Relaxed structures from a DFT study of Re on Ru's site at the prismatic ⟨a⟩ edge dislocation in Ru (P63/mmc)

They can include metastable forms and reference structures, such as a clean host or a free molecule. Learned potentials proposed many of the starting structures, and made any amorphous part.

The defect in the dipole's cell (ReRu647), relaxed in PBEsol with the first 422 atoms held:
648
Lattice="36.5623 0 0 1.2785 27.9945 0 0 0 8.4954" pbc="T T T"
Ru 24.765 1.202 0.001
Ru 27.54 1.221 0.001
Ru 21.99 1.262 0.001
Ru 30.333 1.317 0.001
Ru 19.19 1.385 0.001
Ru 33.139 1.44 0.001
Ru 16.396 1.511 0.001
Ru 13.59 1.647 0.001
Ru 35.95 1.571 0.001
Ru 2.203 1.706 0.001
Ru 5.069 1.844 0.001
Ru 10.767 1.772 0.001
Ru 7.897 1.909 0.001
Ru 26.142 3.534 0.001
Ru 20.654 3.629 0.001
Ru 23.401 3.554 0.001
Ru 28.887 3.576 0.001
Ru 17.89 3.741 0.001
Ru 31.65 3.666 0.001
Ru 34.426 3.784 0.001
Ru 0.657 3.914 0.001
Ru 15.121 3.865 0.001
Ru 12.313 3.998 0.001
Ru 3.474 4.056 0.001
Ru 9.509 4.143 0.001
Ru 6.395 4.243 0.001
Ru 22.066 5.915 0.001
Ru 24.777 5.869 0.001
Ru 27.488 5.876 0.001
Ru 30.207 5.932 0.001
Ru 19.352 6 0.001
Ru 32.933 6.026 0.001
Ru 16.627 6.112 0.001
Ru 35.669 6.143 0.001
Ru 13.882 6.231 0.001
Ru 1.887 6.271 0.001
Ru 4.671 6.44 0
Ru 8.126 6.424 0.002
Ru 11.076 6.373 0.001
Ru 20.774 8.295 0.001
Ru 18.115 8.397 0.001
Ru 34.137 8.417 0.001
Ru 15.479 8.521 0.001
Ru 36.764 8.554 0.001
Ru 2.775 8.739 0.001
Ru 12.884 8.674 0.001
Ru 5.314 8.927 0
Ru 10.343 8.872 0.001
Ru 7.816 8.973 0
Ru 16.89 10.828 0.001
Ru 1.378 11.002 0.001
Ru 14.286 10.968 0.001
Ru 11.699 11.111 0
Ru 3.963 11.15 0
Ru 9.12 11.232 0
Ru 6.54 11.268 0
Ru 15.657 13.281 0.001
Ru 2.6 13.446 0.001
Ru 13.059 13.422 0.001
Ru 10.453 13.534 0
Ru 5.211 13.555 0
Ru 7.834 13.588 0
Ru 14.404 15.726 0.001
Ru 3.868 15.844 0.001
Ru 11.784 15.834 0.001
Ru 6.508 15.903 0
Ru 9.151 15.898 0
Ru 15.769 18.034 0.001
Ru 2.503 18.141 0.001
Ru 13.133 18.141 0.001
Ru 5.159 18.216 0.001
Ru 7.822 18.243 0
Ru 10.483 18.217 0.001
Ru 17.189 20.329 0.001
Ru 1.092 20.422 0.001
Ru 14.523 20.439 0.001
Ru 3.776 20.514 0.001
Ru 11.845 20.524 0.001
Ru 6.469 20.566 0.001
Ru 9.158 20.57 0.001
Ru 15.982 22.708 0.001
Ru 2.343 22.786 0.001
Ru 13.249 22.813 0.001
Ru 5.077 22.868 0.001
Ru 7.804 22.904 0.001
Ru 10.526 22.884 0.001
Ru 20.261 24.809 0.001
Ru 17.467 24.945 0.001
Ru 34.643 24.894 0.001
Ru 37.432 25.022 0.001
Ru 3.651 25.136 0.001
Ru 14.694 25.067 0.001
Ru 6.417 25.216 0.001
Ru 9.171 25.229 0.001
Ru 11.925 25.176 0.001
Ru 21.782 27.03 0.001
Ru 33.114 27.098 0.001
Ru 18.981 27.157 0.001
Ru 35.924 27.229 0.001
Ru 16.175 27.292 0.001
Ru 2.173 27.36 0.001
Ru 13.38 27.418 0.001
Ru 4.981 27.483 0.001
Ru 10.567 27.534 0.001
Ru 7.786 27.562 0.001
Ru 26.152 0.435 2.125
Ru 23.372 0.461 2.125
Ru 28.958 0.516 2.125
Ru 20.559 0.578 2.125
Ru 31.766 0.639 2.125
Ru 17.763 0.703 2.125
Ru 14.957 0.839 2.125
Ru 34.579 0.771 2.125
Ru 0.827 0.902 2.125
Ru 3.659 1.037 2.125
Ru 12.157 0.965 2.125
Ru 6.496 1.134 2.125
Ru 9.307 1.102 2.125
Ru 22.014 2.82 2.125
Ru 24.768 2.768 2.125
Ru 27.522 2.782 2.125
Ru 19.245 2.928 2.125
Ru 30.288 2.863 2.125
Ru 16.472 3.05 2.125
Ru 33.07 2.978 2.125
Ru 35.86 3.106 2.125
Ru 2.108 3.243 2.125
Ru 13.678 3.187 2.125
Ru 10.872 3.315 2.124
Ru 4.968 3.399 2.125
Ru 7.934 3.515 2.124
Ru 23.413 5.112 2.125
Ru 26.134 5.093 2.125
Ru 28.861 5.13 2.125
Ru 20.689 5.183 2.125
Ru 31.595 5.213 2.125
Ru 17.957 5.288 2.125
Ru 34.339 5.323 2.125
Ru 0.541 5.446 2.125
Ru 15.217 5.404 2.125
Ru 12.43 5.527 2.125
Ru 3.346 5.568 2.125
Ru 6.318 5.638 2.125
Ru 9.603 5.611 2.124
Ru 22.092 7.472 2.125
Ru 19.414 7.556 2.125
Ru 32.845 7.577 2.125
Ru 16.748 7.666 2.125
Ru 35.508 7.695 2.125
Ru 1.57 7.84 2.125
Ru 14.112 7.795 2.125
Ru 4.108 8.04 2.125
Ru 6.596 8.019 2.122
Ru 11.534 7.96 2.124
Ru 9.025 8.075 2.125
Ru 18.169 9.961 2.125
Ru 15.552 10.085 2.125
Ru 36.681 10.11 2.125
Ru 12.957 10.219 2.124
Ru 2.706 10.267 2.124
Ru 5.28 10.43 2.124
Ru 10.38 10.374 2.124
Ru 7.823 10.495 2.124
Ru 16.926 12.399 2.125
Ru 14.328 12.541 2.125
Ru 1.331 12.571 2.125
Ru 3.927 12.704 2.124
Ru 11.735 12.678 2.124
Ru 6.529 12.803 2.124
Ru 9.135 12.777 2.124
Ru 15.679 14.852 2.125
Ru 2.579 14.997 2.124
Ru 13.073 14.981 2.124
Ru 5.198 15.096 2.124
Ru 7.83 15.126 2.124
Ru 10.457 15.081 2.124
Ru 14.427 17.294 2.125
Ru 3.847 17.399 2.124
Ru 11.796 17.395 2.124
Ru 6.497 17.454 2.124
Ru 9.149 17.451 2.124
Ru 15.822 19.598 2.125
Ru 2.46 19.695 2.125
Ru 13.163 19.7 2.124
Ru 5.136 19.769 2.124
Ru 7.815 19.795 2.124
Ru 10.493 19.772 2.124
Ru 17.312 21.883 2.125
Ru 1.005 21.973 2.125
Ru 14.585 21.995 2.125
Ru 3.73 22.066 2.125
Ru 6.45 22.121 2.124
Ru 9.16 22.127 2.124
Ru 11.872 22.081 2.124
Ru 18.818 24.131 2.125
Ru 36.076 24.216 2.125
Ru 2.289 24.333 2.125
Ru 16.049 24.255 2.125
Ru 5.052 24.422 2.124
Ru 10.537 24.442 2.125
Ru 13.284 24.367 2.125
Ru 7.796 24.463 2.124
Ru 20.35 26.348 2.125
Ru 34.553 26.429 2.125
Ru 17.544 26.485 2.125
Ru 14.748 26.611 2.125
Ru 37.363 26.559 2.125
Ru 3.606 26.682 2.125
Ru 11.949 26.733 2.125
Ru 6.4 26.777 2.125
Ru 9.174 26.795 2.124
Ru 24.765 1.202 4.249
Ru 27.54 1.221 4.249
Ru 21.99 1.262 4.249
Ru 30.333 1.317 4.249
Ru 19.19 1.385 4.249
Ru 33.139 1.44 4.249
Ru 16.396 1.511 4.249
Ru 13.59 1.647 4.249
Ru 35.95 1.571 4.249
Ru 2.203 1.706 4.249
Ru 5.069 1.844 4.248
Ru 10.767 1.772 4.249
Ru 7.897 1.909 4.248
Ru 26.142 3.534 4.249
Ru 20.654 3.629 4.249
Ru 23.401 3.554 4.249
Ru 28.887 3.576 4.249
Ru 17.89 3.741 4.249
Ru 31.65 3.666 4.249
Ru 34.426 3.784 4.249
Ru 0.657 3.914 4.249
Ru 15.121 3.864 4.249
Ru 12.313 3.998 4.249
Ru 3.474 4.056 4.248
Ru 9.509 4.143 4.249
Ru 6.395 4.243 4.249
Ru 22.066 5.915 4.249
Ru 24.777 5.869 4.249
Ru 27.488 5.876 4.249
Ru 30.207 5.932 4.249
Ru 19.352 6 4.249
Ru 32.933 6.026 4.249
Ru 16.627 6.112 4.249
Ru 35.669 6.143 4.249
Ru 13.882 6.231 4.248
Ru 1.887 6.271 4.248
Ru 4.671 6.439 4.248
Ru 8.126 6.424 4.25
Ru 11.076 6.373 4.249
Ru 20.774 8.295 4.249
Ru 18.115 8.397 4.249
Ru 34.137 8.417 4.249
Ru 15.479 8.521 4.249
Ru 36.764 8.554 4.249
Ru 2.775 8.739 4.248
Ru 12.884 8.674 4.248
Ru 5.314 8.927 4.248
Ru 10.343 8.872 4.249
Ru 7.816 8.973 4.247
Ru 16.89 10.828 4.249
Ru 1.378 11.002 4.248
Ru 14.286 10.968 4.249
Ru 11.699 11.111 4.248
Ru 3.963 11.15 4.248
Ru 9.12 11.232 4.248
Ru 6.54 11.268 4.248
Ru 15.657 13.281 4.249
Ru 2.6 13.446 4.248
Ru 13.059 13.422 4.248
Ru 10.453 13.534 4.248
Ru 5.211 13.555 4.248
Ru 7.834 13.588 4.248
Ru 14.404 15.726 4.248
Ru 3.868 15.844 4.248
Ru 11.784 15.834 4.248
Ru 6.508 15.903 4.248
Ru 9.151 15.898 4.248
Ru 15.769 18.034 4.249
Ru 2.503 18.141 4.248
Ru 13.133 18.141 4.248
Ru 5.159 18.216 4.248
Ru 7.822 18.243 4.248
Ru 10.483 18.217 4.248
Ru 17.189 20.329 4.249
Ru 1.092 20.422 4.249
Ru 14.523 20.439 4.248
Ru 3.776 20.514 4.248
Ru 11.845 20.524 4.248
Ru 6.469 20.566 4.248
Ru 9.158 20.57 4.248
Ru 15.982 22.708 4.249
Ru 2.343 22.786 4.249
Ru 13.249 22.813 4.248
Ru 5.077 22.868 4.248
Ru 7.804 22.904 4.248
Ru 10.526 22.884 4.248
Ru 20.261 24.809 4.249
Ru 17.467 24.945 4.249
Ru 34.643 24.894 4.249
Ru 37.432 25.022 4.249
Ru 3.651 25.136 4.249
Ru 14.694 25.067 4.249
Ru 6.417 25.216 4.248
Ru 9.171 25.229 4.248
Ru 11.925 25.176 4.248
Ru 21.782 27.03 4.249
Ru 33.114 27.098 4.249
Ru 18.981 27.157 4.249
Ru 35.924 27.229 4.249
Ru 16.175 27.292 4.249
Ru 2.173 27.36 4.249
Ru 13.38 27.418 4.249
Ru 4.981 27.483 4.249
Ru 10.567 27.534 4.248
Ru 7.786 27.562 4.248
Ru 26.152 0.435 6.373
Ru 23.372 0.461 6.373
Ru 28.958 0.516 6.373
Ru 20.559 0.578 6.373
Ru 31.766 0.639 6.373
Ru 17.763 0.703 6.373
Ru 14.957 0.839 6.372
Ru 34.579 0.771 6.373
Ru 0.827 0.902 6.372
Ru 3.659 1.037 6.372
Ru 12.157 0.965 6.373
Ru 6.496 1.134 6.372
Ru 9.307 1.102 6.372
Ru 22.014 2.82 6.373
Ru 24.768 2.768 6.373
Ru 27.522 2.782 6.373
Ru 19.245 2.928 6.373
Ru 30.288 2.863 6.373
Ru 16.472 3.05 6.373
Ru 33.07 2.978 6.373
Ru 35.86 3.106 6.372
Ru 2.108 3.243 6.372
Ru 13.678 3.187 6.373
Ru 10.872 3.315 6.372
Ru 4.968 3.399 6.372
Ru 7.934 3.515 6.372
Ru 23.413 5.112 6.373
Ru 26.134 5.093 6.373
Ru 28.861 5.13 6.373
Ru 20.689 5.183 6.373
Ru 31.595 5.213 6.373
Ru 17.957 5.288 6.373
Ru 34.339 5.323 6.372
Ru 0.541 5.446 6.372
Ru 15.217 5.404 6.373
Ru 12.43 5.527 6.373
Ru 3.346 5.568 6.373
Ru 6.318 5.638 6.373
Ru 9.602 5.611 6.372
Ru 22.092 7.472 6.373
Ru 19.414 7.556 6.373
Ru 32.845 7.577 6.372
Ru 16.748 7.666 6.373
Ru 35.508 7.695 6.373
Ru 1.57 7.84 6.373
Ru 14.112 7.795 6.372
Ru 4.108 8.04 6.372
Ru 6.596 8.019 6.37
Ru 11.534 7.96 6.372
Ru 9.025 8.075 6.372
Ru 18.169 9.961 6.373
Ru 15.552 10.085 6.372
Ru 36.681 10.11 6.372
Ru 12.957 10.219 6.372
Ru 2.706 10.267 6.372
Ru 5.28 10.43 6.371
Ru 10.38 10.374 6.372
Ru 7.823 10.495 6.371
Ru 16.926 12.399 6.372
Ru 14.328 12.541 6.372
Ru 1.331 12.571 6.372
Ru 3.927 12.704 6.372
Ru 11.735 12.678 6.372
Ru 6.529 12.803 6.371
Ru 9.135 12.777 6.371
Ru 15.679 14.852 6.372
Ru 2.579 14.997 6.372
Ru 13.073 14.981 6.372
Ru 5.198 15.096 6.371
Ru 7.83 15.126 6.372
Ru 10.457 15.081 6.371
Ru 14.427 17.294 6.372
Ru 3.847 17.399 6.372
Ru 11.796 17.395 6.372
Ru 6.497 17.454 6.372
Ru 9.149 17.451 6.372
Ru 15.822 19.598 6.372
Ru 2.46 19.695 6.372
Ru 13.163 19.7 6.372
Ru 5.136 19.769 6.372
Ru 7.815 19.795 6.372
Ru 10.493 19.772 6.372
Ru 17.312 21.883 6.372
Ru 1.005 21.973 6.372
Ru 14.585 21.995 6.372
Ru 3.73 22.066 6.372
Ru 6.45 22.121 6.372
Ru 9.16 22.127 6.372
Ru 11.872 22.081 6.372
Ru 18.818 24.131 6.372
Ru 36.076 24.216 6.373
Ru 2.289 24.333 6.372
Ru 16.049 24.255 6.372
Ru 5.052 24.422 6.372
Ru 10.537 24.442 6.372
Ru 13.284 24.367 6.372
Ru 7.796 24.463 6.372
Ru 20.35 26.348 6.372
Ru 34.553 26.429 6.373
Ru 17.544 26.485 6.372
Ru 14.748 26.611 6.372
Ru 37.363 26.559 6.372
Ru 3.606 26.682 6.372
Ru 11.949 26.733 6.372
Ru 6.4 26.777 6.372
Ru 9.174 26.795 6.372
Ru 23.445 8.224 0.001
Ru 26.122 8.201 0.001
Ru 28.802 8.229 0.001
Ru 31.477 8.305 0.001
Ru 24.787 10.543 0.001
Ru 27.44 10.545 0.002
Ru 22.142 10.6 0.001
Ru 30.089 10.599 0.001
Ru 19.509 10.701 0.001
Ru 32.725 10.706 0.001
Ru 35.343 10.843 0.001
Ru 23.477 12.913 0.002
Ru 26.105 12.87 0.002
Ru 28.738 12.903 0.002
Ru 20.862 13.013 0.002
Ru 31.356 13.003 0.002
Ru 18.256 13.142 0.001
Ru 33.964 13.142 0.001
Ru 36.562 13.297 0.001
Ru 24.797 15.218 0
Ru 27.404 15.195 0.001
Ru 22.197 15.316 0.002
Ru 30.009 15.297 0
Ru 32.605 15.431 0.002
Ru 19.606 15.451 0.001
Ru 17.01 15.596 0.001
Ru 35.2 15.591 0.001
Ru 1.246 15.732 0.001
Ru 26.102 17.507 0.002
Ru 23.549 17.618 0.001
Ru 28.655 17.576 0.001
Ru 31.229 17.737 0.002
Ru 20.973 17.775 0.001
Ru 18.383 17.909 0.002
Ru 33.818 17.892 0
Ru 36.429 18.025 0.001
Ru 24.9 19.93 0.002
Ru 22.395 20.03 0.001
Ru 27.33 19.977 0.004
Ru 29.823 19.966 0.003
Ru 19.822 20.2 0.001
Ru 32.364 20.162 0.001
Ru 34.991 20.306 0.001
Ru 24.349 22.393 0.002
Ru 27.639 22.359 0.001
Ru 30.597 22.435 0.001
Ru 21.511 22.468 0.001
Ru 18.723 22.591 0.001
Ru 33.399 22.554 0.001
Ru 36.163 22.677 0.001
Ru 26.015 24.482 0.003
Ru 28.976 24.606 0.001
Ru 23.067 24.68 0.002
Ru 31.834 24.758 0.002
Ru 24.633 26.892 0.001
Ru 27.444 26.865 0.001
Ru 30.283 26.964 0.002
Ru 24.78 7.426 2.125
Ru 27.47 7.431 2.125
Ru 30.161 7.485 2.125
Ru 23.454 9.78 2.125
Ru 26.115 9.753 2.125
Ru 28.779 9.781 2.125
Ru 20.803 9.853 2.125
Ru 31.432 9.861 2.125
Ru 34.069 9.974 2.125
Ru 24.783 12.093 2.125
Ru 27.429 12.097 2.125
Ru 22.15 12.16 2.125
Ru 30.07 12.151 2.125
Ru 19.532 12.268 2.125
Ru 32.692 12.268 2.125
Ru 35.298 12.41 2.125
Ru 26.094 14.411 2.126
Ru 28.731 14.447 2.126
Ru 23.48 14.459 2.125
Ru 20.873 14.57 2.125
Ru 31.336 14.555 2.125
Ru 18.277 14.713 2.125
Ru 33.937 14.703 2.125
Ru 36.535 14.86 2.125
Re 27.392 16.731 2.126
Ru 24.804 16.754 2.125
Ru 29.976 16.847 2.125
Ru 22.226 16.882 2.125
Ru 19.647 17.025 2.125
Ru 32.563 17.001 2.125
Ru 17.044 17.166 2.125
Ru 35.154 17.158 2.125
Ru 1.212 17.295 2.125
Ru 26.106 19.034 2.125
Ru 23.581 19.117 2.125
Ru 28.618 19.084 2.125
Ru 21.045 19.319 2.125
Ru 31.161 19.263 2.124
Ru 33.735 19.447 2.125
Ru 18.455 19.473 2.125
Ru 36.362 19.583 2.125
Ru 22.872 21.62 2.125
Ru 25.843 21.588 2.126
Ru 29.271 21.57 2.126
Ru 32.054 21.731 2.125
Ru 20.058 21.764 2.125
Ru 34.833 21.857 2.125
Ru 27.558 23.76 2.125
Ru 24.435 23.854 2.125
Ru 30.466 23.946 2.126
Ru 21.628 23.995 2.125
Ru 33.284 24.087 2.125
Ru 26.045 26.088 2.126
Ru 23.173 26.223 2.125
Ru 28.874 26.159 2.126
Ru 31.739 26.295 2.125
Ru 23.445 8.224 4.249
Ru 26.122 8.201 4.249
Ru 28.802 8.229 4.249
Ru 31.477 8.305 4.249
Ru 24.787 10.543 4.25
Ru 27.44 10.545 4.249
Ru 22.142 10.6 4.25
Ru 30.089 10.599 4.25
Ru 19.509 10.701 4.249
Ru 32.725 10.706 4.25
Ru 35.343 10.843 4.249
Ru 23.477 12.913 4.249
Ru 26.105 12.87 4.249
Ru 28.738 12.903 4.25
Ru 20.862 13.013 4.249
Ru 31.356 13.003 4.249
Ru 18.256 13.142 4.249
Ru 33.964 13.142 4.249
Ru 36.562 13.297 4.249
Ru 22.197 15.316 4.249
Ru 32.605 15.431 4.249
Ru 19.606 15.451 4.25
Ru 17.01 15.596 4.249
Ru 35.2 15.591 4.249
Ru 1.246 15.732 4.248
Ru 26.102 17.507 4.25
Ru 23.549 17.618 4.248
Ru 28.656 17.576 4.249
Ru 31.23 17.737 4.249
Ru 18.383 17.909 4.249
Ru 33.818 17.892 4.25
Ru 36.429 18.025 4.248
Ru 24.9 19.93 4.248
Ru 22.395 20.03 4.25
Ru 27.33 19.977 4.248
Ru 29.824 19.965 4.247
Ru 19.822 20.2 4.25
Ru 32.364 20.162 4.248
Ru 34.991 20.306 4.249
Ru 27.636 22.36 4.25
Ru 30.598 22.435 4.249
Ru 21.511 22.468 4.249
Ru 18.723 22.591 4.249
Ru 33.399 22.555 4.249
Ru 36.163 22.677 4.249
Ru 28.976 24.605 4.25
Ru 23.067 24.68 4.25
Ru 31.834 24.758 4.249
Ru 24.633 26.893 4.249
Ru 27.444 26.865 4.249
Ru 30.283 26.964 4.249
Ru 24.797 15.218 4.25
Ru 27.405 15.195 4.25
Ru 30.009 15.298 4.25
Ru 20.973 17.775 4.25
Ru 24.35 22.393 4.25
Ru 26.016 24.482 4.25
Ru 24.78 7.426 6.373
Ru 27.47 7.431 6.373
Ru 30.161 7.485 6.373
Ru 23.453 9.779 6.373
Ru 26.115 9.755 6.373
Ru 28.778 9.783 6.373
Ru 20.803 9.853 6.373
Ru 31.433 9.86 6.373
Ru 34.069 9.974 6.373
Ru 24.784 12.097 6.373
Ru 27.429 12.097 6.373
Ru 22.151 12.161 6.373
Ru 30.068 12.156 6.373
Ru 19.532 12.268 6.373
Ru 32.69 12.269 6.373
Ru 35.298 12.41 6.373
Ru 26.096 14.41 6.374
Ru 28.729 14.447 6.373
Ru 23.479 14.459 6.373
Ru 20.875 14.571 6.373
Ru 31.336 14.555 6.373
Ru 18.277 14.712 6.373
Ru 33.935 14.704 6.373
Ru 36.534 14.86 6.373
Ru 27.39 16.737 6.373
Ru 24.809 16.756 6.373
Ru 29.972 16.848 6.374
Ru 22.232 16.881 6.373
Ru 19.647 17.025 6.373
Ru 32.558 17 6.373
Ru 17.045 17.166 6.373
Ru 35.155 17.158 6.373
Ru 1.212 17.295 6.372
Ru 26.112 19.031 6.372
Ru 23.587 19.118 6.373
Ru 28.616 19.082 6.373
Ru 21.048 19.318 6.373
Ru 31.156 19.265 6.372
Ru 33.732 19.447 6.373
Ru 18.456 19.473 6.373
Ru 36.361 19.583 6.373
Ru 22.871 21.62 6.373
Ru 25.835 21.584 6.375
Ru 29.273 21.564 6.373
Ru 32.054 21.73 6.373
Ru 20.058 21.765 6.373
Ru 34.832 21.857 6.373
Ru 27.557 23.76 6.373
Ru 24.435 23.854 6.373
Ru 30.468 23.947 6.373
Ru 21.627 23.995 6.373
Ru 33.284 24.087 6.373
Ru 26.044 26.088 6.373
Ru 23.173 26.223 6.373
Ru 28.874 26.158 6.373
Ru 31.738 26.295 6.373
